Trigonal CaMg2As2O8 from first principles

CaMg2As2O8 was derived from BaMg2As2O8 (R-3; itself a constructed crystal) by replacing Ba by Ca.

We optimised the atoms and lattice with plane-wave HSE06 in VASP, keeping the symmetry. For comparison we relaxed it with r2SCAN (VASP) and the machine-learned potential SevenNet-0.

Computing times, on virtual CPUs of a shared Intel Xeon server
Method | k-points | One run
HSE06 (VASP) | 3×3×3 | 5.6 min on 6 CPUs
r2SCAN (VASP) | 6×6×6 | 5.2 min on 1 CPU
LAK (VASP) | 6×6×6 | 3.9 min on 2 CPUs
TASK (VASP) | 6×6×6 | 3.8 min on 1 CPU
revM06 (VASP) | 3×3×3 | 3.4 min on 16 CPUs
SevenNet-0 | n/a | under 1 s on 1 CPU
One run is the wall time to compute the 13-atom cell from scratch, at fixed geometry with those k-points, plus any analysis of its bands, orbitals and charges, which differs between methods. Semilocal runs correct the energies, forces and stresses of HSE06 (VASP) and revM06 (VASP) for a coarse k-mesh, and a single run's time leaves them out.

A machine-learned potential finds that this structure, once disturbed, distorts and gains at least 26 meV per atom. The HSE06 k-mesh is coarse, which can put its gap about 0.05 eV off.

{"space_group": "R-3 (No. 148, hexagonal axes)", "abc_angstrom": [4.975, 4.975, 21.391], "angles": [90, 90, 120], "sites": [["O", "6c", 0, 0, 0.3411], ["O", "18f", 0.3554, 0.0014, 0.222], ["Mg", "6c", 0, 0, 0.1734], ["As", "6c", 0, 0, 0.4185], ["Ca", "3a", 0, 0, 0]]}

Property | Method and value
Band gap (eV) | HSE06 gives 5.32, r2SCAN gives 4.11
Formation energy (eV/atom) | HSE06 gives −2.150, r2SCAN gives −2.293, SevenNet-0 gives −2.070
Volume per atom (Å³) | HSE06 gives 11.76, r2SCAN gives 11.56, SevenNet-0 gives 12.17
Bulk modulus (GPa) | SevenNet-0 gives 64

In HSE06 the gap is indirect; the conduction edge is mainly O s, O p and As s. revM06 typically makes a semiconductor's gap 1.3 eV too wide. The hybrid revM06 in the program VASP disagrees on the band gap, giving 7.46 eV.

At 0 K, SevenNet-0 finds it unstable, with imaginary vibration at the zone centre (down to 115i cm⁻¹).